Relaxed surfaces of MgGaNi2 (Fm-3m)

Miller indices refer to the conventional cell with roughly a = 5.9 Å. A slab's termination, or an adsorbate's site, needn't be the most stable one. Unless it was free, the lattice is the bulk crystal's, which may come from another functional.

A (110) slab (7 Ga, 7 Mg and 14 Ni atoms), relaxed in r2SCAN:
28
Lattice="4.1365 0 0 0 5.8499 0 0 0 26.7296" pbc="T T F"
Mg 0 0 6.838
Ga 0 2.925 7.12
Ni 2.068 1.606 7.331
Ni 2.068 4.244 7.331
Ga 2.068 0 9.182
Ni 0 1.416 9.162
Ni 0 4.434 9.162
Mg 2.068 2.925 9.357
Mg 0 0 11.271
Ni 2.068 1.431 11.318
Ga 0 2.925 11.295
Ni 2.068 4.419 11.318
Ga 2.068 0 13.365
Ni 0 1.449 13.365
Mg 2.068 2.925 13.365
Ni 0 4.4 13.365
Ni 2.068 1.431 15.411
Ga 0 2.925 15.434
Ni 2.068 4.419 15.411
Mg 0 0 15.459
Mg 2.068 2.925 17.372
Ga 2.068 0 17.547
Ni 0 1.416 17.568
Ni 0 4.434 17.568
Ni 2.068 1.606 19.399
Ni 2.068 4.244 19.399
Ga 0 2.925 19.61
Mg 0 0 19.891

A (331) slab (8 Ga, 8 Mg and 16 Ni atoms), relaxed in r2SCAN with the first 12 atoms held:
32
Lattice="4.1365 0 0 2.0683 9.0153 0 0 0 24.721" pbc="T T F"
Ga 4.137 3.796 10.515
Ni 2.068 2.372 10.851
Mg 4.137 0.949 11.186
Ni 4.137 8.541 11.522
Ga 2.068 7.117 11.857
Ni 4.137 5.694 12.193
Mg 2.068 4.27 12.528
Ni 4.137 2.847 12.864
Ga 2.068 1.423 13.199
Ni 0 0 13.535
Mg 4.137 7.592 13.87
Ni 2.068 6.168 14.206
Mg 4.137 0.04 7.148
Ni 4.137 7.451 7.743
Ga 2.068 6.144 7.823
Mg 2.068 3.245 8.128
Ni 4.137 4.861 8.311
Ni 4.137 1.932 8.955
Ga 2.068 0.502 9.121
Ni 2.068 8.096 9.499
Mg 4.137 6.645 9.962
Ni 2.068 5.146 10.152
Ga 4.137 4.762 14.566
Ni 2.068 3.391 14.864
Mg 4.137 1.86 15.093
Ni 2.068 0.344 15.718
Ga 2.068 8.037 15.981
Ni 4.137 6.655 16.086
Ni 4.137 3.653 16.723
Mg 2.068 5.25 16.872
Ga 2.068 2.368 17.182
Ni 4.137 1.103 17.295

A (111) slab (5 Ga, 5 Mg and 10 Ni atoms), relaxed in r2SCAN with the first 10 atoms held:
20
Lattice="4.1365 0 0 -2.0683 3.5823 0 0 0 30.3629" pbc="T T F"
Ga 2.068 1.194 11.382
Ni 0 0 12.226
Mg 0 2.388 13.071
Ni 2.068 1.194 13.915
Ga 0 0 14.759
Ni 0 2.388 15.604
Mg 2.068 1.194 16.448
Ni 0 0 17.292
Ga 0 2.388 18.137
Ni 2.068 1.194 18.981
Ni 0 0 7.414
Ga 0 2.388 7.95
Ni 2.068 1.194 8.661
Mg 0 0 9.745
Ni 0 2.388 10.578
Mg 0 0 19.776
Ni 0 2.388 20.701
Ga 2.068 1.194 21.593
Ni 0 0 22.181
Mg 0 2.388 23.306

A (210) slab (16 Ga, 16 Mg and 32 Ni atoms), relaxed in r2SCAN:
64
Lattice="5.8499 0 0 0 13.0808 0 0 0 24.7847" pbc="T T F"
Mg 0 12.891 7.079
Ga 2.925 12.815 7.354
Mg 2.925 2.678 8.027
Ni 1.345 4.751 8.068
Ni 4.505 4.751 8.068
Mg 0 8.944 8.099
Ni 1.52 11.051 8.07
Ni 4.33 11.051 8.07
Ga 0 2.747 8.402
Ga 2.925 9.096 8.474
Ni 1.448 0.754 9.015
Ni 4.402 0.754 9.015
Ni 1.554 7.164 9.149
Ni 4.296 7.164 9.149
Ga 2.925 5.255 9.796
Ga 0 11.843 9.808
Mg 2.925 11.818 9.939
Mg 0 5.274 9.975
Ni 1.558 3.236 10.298
Ni 4.292 3.236 10.298
Ni 1.376 9.796 10.373
Ni 4.474 9.796 10.373
Ga 2.925 1.301 11.014
Mg 0 1.36 11.022
Ga 0 7.816 10.991
Mg 2.925 7.89 11.091
Ni 1.535 5.883 11.836
Ni 4.315 5.883 11.836
Ni 1.431 12.48 11.804
Ni 4.419 12.48 11.804
Ga 0 3.901 12.379
Mg 2.925 3.879 12.374
Mg 0 10.51 12.411
Ga 2.925 10.487 12.406
Ni 1.39 8.506 12.949
Ni 4.46 8.506 12.949
Ni 1.494 1.909 12.981
Ni 4.356 1.909 12.981
Mg 0 6.499 13.693
Ga 0 0.007 13.771
Ga 2.925 6.572 13.793
Mg 2.925 13.029 13.763
Ni 1.549 4.593 14.412
Ni 4.301 4.593 14.412
Ni 1.367 11.153 14.487
Ni 4.483 11.153 14.487
Mg 0 2.571 14.846
Mg 2.925 9.115 14.81
Ga 2.925 2.546 14.976
Ga 0 9.134 14.988
Ni 1.371 7.225 15.635
Ni 4.479 7.225 15.635
Ni 1.477 0.554 15.77
Ni 4.373 0.554 15.77
Ga 0 5.293 16.311
Ga 2.925 11.642 16.382
Ni 1.405 3.338 16.714
Ni 4.445 3.338 16.714
Mg 2.925 5.445 16.685
Ni 1.58 9.638 16.716
Ni 4.27 9.638 16.716
Mg 0 11.711 16.758
Ga 0 1.574 17.43
Mg 2.925 1.498 17.706
